Relaxed crystal structures

Sn5W8O22 (P63/m), relaxed in r2SCAN+U:
{"group": "P6_3/m", "cell": {"a": 7.739, "c": 18.633}, "sites": [["Sn", "4f", "1/3", "2/3", 0.0682], ["Sn", "6h", 0.1156, 0.3107, 0.25], ["W", "4f", "1/3", "2/3", 0.6701], ["W", "12i", 0.056, 0.2226, 0.56], ["O", "2a", 0, 0, 0.25], ["O", "6h", 0.4662, 0.1658, 0.25], ["O", "12i", 0.0566, 0.2338, 0.1226], ["O", "12i", 0.1221, 0.4645, 0.6245], ["O", "12i", 0.134, 0.72, 0.003]]}
